Relaxed structures from a DFT study of perovskite BaTiO3; (001) film at 0% biaxial strain

They can include metastable forms, forms that only their symmetry keeps from distorting, and reference structures, such as a clean host or a free molecule. Many lattices were held, and may come from another functional. Learned potentials proposed many of the starting structures, and made any amorphous part.

A crystal, started in the perovskite structure (BaTiO3), loosely relaxed in PBEsol while clamped as a (001) film:
{"group": "Pc", "cell": {"a": 3.992, "b": 3.99, "c": 7.98, "beta": 90.15}, "sites": [["Ba", "2a", 0.0101, 0.4984, 0.4984], ["O", "2a", 0.4973, 0.0001, 0.008], ["O", "2a", 0.4975, 0.4899, 0.2547], ["O", "2a", 0.9906, 0.0056, 0.7546], ["Ti", "2a", 0.5216, 0.0144, 0.2427]]}

A crystal, started in the perovskite structure (BaTiO3), relaxed in PBEsol while clamped as a (001) film:
{"group": "Cm", "cell": {"a": 5.643, "b": 5.643, "c": 3.991, "beta": 90.2}, "sites": [["Ba", "2a", 0.0058, 0, 0.9948], ["O", "2a", 0.4939, 0, 0.0135], ["O", "4b", 0.2406, 0.2533, 0.507], ["Ti", "2a", 0.017, 0.5, 0.4835]]}

A crystal, started in the perovskite structure (BaTiO3), relaxed in r2SCAN+rVV10 while clamped as a (001) film:
{"group": "Cm", "cell": {"a": 5.665, "b": 5.665, "c": 4.006, "beta": 90.22}, "sites": [["Ba", "2a", 0.0055, 0, 0.9951], ["O", "2a", 0.4941, 0, 0.0148], ["O", "4b", 0.2401, 0.2541, 0.5067], ["Ti", "2a", 0.0179, 0.5, 0.4825]]}

A crystal, started in the perovskite structure (BaTiO3), relaxed in LDA while clamped as a (001) film:
{"group": "Cm", "cell": {"a": 5.583, "b": 5.583, "c": 3.948, "beta": 90.1}, "sites": [["Ba", "2a", 0.0042, 0, 0.9965], ["O", "2a", 0.495, 0, 0.01], ["O", "4b", 0.2429, 0.2521, 0.5058], ["Ti", "2a", 0.0129, 0.5, 0.4877]]}
